Relaxed crystal structures

Lu2Ni12As7 (P-6), relaxed in r2SCAN:
{"group": "P-6", "cell": {"a": 9.273, "c": 3.763}, "sites": [["Lu", "1a", 0, 0, 0], ["Lu", "1d", "1/3", "2/3", 0.5], ["Ni", "3j", 0.1047, 0.3923, 0], ["Ni", "3j", 0.3868, 0.206, 0], ["Ni", "3k", 0.0444, 0.7611, 0.5], ["Ni", "3k", 0.55, 0.1214, 0.5], ["As", "1e", "2/3", "1/3", 0], ["As", "3j", 0.0733, 0.6219, 0], ["As", "3k", 0.2577, 0.0361, 0.5]]}

Ni2SiAs (P21/m), relaxed in r2SCAN:
{"group": "P2_1/m", "cell": {"a": 4.976, "b": 3.514, "c": 6.013, "beta": 90.3}, "sites": [["Ni", "2e", 0, 0.25, 0.2286], ["Ni", "2e", 0.5078, 0.25, 0.2924], ["Si", "2e", 0.2028, 0.25, 0.5789], ["As", "2e", 0.72, 0.25, 0.9086]]}

NiSbAs (Pmn21), relaxed in r2SCAN:
{"group": "Pmn2_1", "cell": {"a": 3.74, "b": 4.928, "c": 6.052}, "sites": [["Ni", "2a", 0, 0.7747, 0], ["As", "2a", 0, 0.9661, 0.359], ["Sb", "2a", 0, 0.5382, 0.6307]]}

Ni3GeAs5 (Pmn21), relaxed in r2SCAN:
{"group": "Pmn2_1", "cell": {"a": 10.42, "b": 4.798, "c": 5.814}, "sites": [["Ni", "2a", 0, 0.7574, 0], ["Ni", "4b", 0.3322, 0.7512, -0.006], ["As", "2a", 0, 0.955, 0.3687], ["As", "4b", 0.3357, 0.9464, 0.3623], ["Ge", "2a", 0, 0.5509, 0.632], ["As", "4b", 0.3336, 0.5476, 0.6269]]}

Ni3SiAs5 (Pmn21), relaxed in r2SCAN:
{"group": "Pmn2_1", "cell": {"a": 10.41, "b": 4.743, "c": 5.783}, "sites": [["Ni", "2a", 0, 0.7508, 0.995], ["Ni", "4b", 0.3354, 0.7471, 0.9973], ["As", "2a", 0, 0.9444, 0.3735], ["As", "4b", 0.3357, 0.9511, 0.3625], ["Si", "2a", 0, 0.5469, 0.633], ["As", "4b", 0.3334, 0.549, 0.6273]]}

Ni3SiAs5 (P2/m), relaxed in r2SCAN:
{"group": "P2/m", "cell": {"a": 4.726, "b": 10.466, "c": 5.789, "beta": 89.97}, "sites": [["Ni", "1a", 0, 0, 0], ["Ni", "2i", 0, 0.332, 0], ["Ni", "1h", 0.5, 0.5, 0.5], ["Ni", "2l", 0.5, 0.1626, 0.5], ["Si", "2m", 0.1989, 0, 0.3712], ["As", "4o", 0.2016, 0.3304, 0.3683], ["As", "2n", 0.7033, 0.5, 0.1304], ["As", "4o", 0.7027, 0.1614, 0.1339]]}

Ni3As5Te (Pmn21), relaxed in r2SCAN:
{"group": "Pmn2_1", "cell": {"a": 10.993, "b": 4.833, "c": 5.862}, "sites": [["Ni", "2a", 0, 0.7605, 0.005], ["Ni", "4b", 0.3288, 0.755, 0.9924], ["As", "2a", 0, 0.9834, 0.3519], ["As", "4b", 0.3313, 0.9519, 0.3692], ["Te", "2a", 0, 0.55, 0.6252], ["As", "4b", 0.3327, 0.5385, 0.6249]]}

Ni3SiAs5 (Pmn21), relaxed in r2SCAN:
{"group": "Pmn2_1", "cell": {"a": 3.535, "b": 13.919, "c": 5.8}, "sites": [["Ni", "2a", 0, 0.2465, 0.004], ["Ni", "2a", 0, 0.5852, 0.0045], ["Ni", "2a", 0, 0.919, 0], ["As", "2a", 0, 0.3131, 0.375], ["As", "2a", 0, 0.6542, 0.374], ["Si", "2a", 0, 0.9895, 0.3575], ["As", "2a", 0, 0.1746, 0.6391], ["As", "2a", 0, 0.5161, 0.6346], ["As", "2a", 0, 0.8582, 0.6265]]}

NiGeAs (Pmn21), relaxed in r2SCAN:
{"group": "Pmn2_1", "cell": {"a": 2.996, "b": 5.267, "c": 5.942}, "sites": [["Ni", "2a", 0, 0.7582, 0], ["As", "2a", 0, 0.9279, 0.3683], ["Ge", "2a", 0, 0.5647, 0.6361]]}

LaNi2As2 (I4/mmm), relaxed in PBEsol:
{"group": "I4/mmm", "cell": {"a": 4.097, "c": 9.961}, "sites": [["La", "2a", 0, 0, 0], ["Ni", "4d", 0, 0.5, 0.25], ["As", "4e", 0, 0, 0.3656]]}

Ni3GeAs5 (Pmn21), relaxed in r2SCAN:
{"group": "Pmn2_1", "cell": {"a": 3.511, "b": 14.234, "c": 5.823}, "sites": [["Ni", "2a", 0, 0.2511, 0.003], ["Ni", "2a", 0, 0.5832, 0.0033], ["Ni", "2a", 0, 0.9114, -0.0003], ["As", "2a", 0, 0.3164, 0.3739], ["As", "2a", 0, 0.6512, 0.3721], ["Ge", "2a", 0, 0.9867, 0.3602], ["As", "2a", 0, 0.1816, 0.6378], ["As", "2a", 0, 0.5163, 0.6335], ["As", "2a", 0, 0.8512, 0.6297]]}
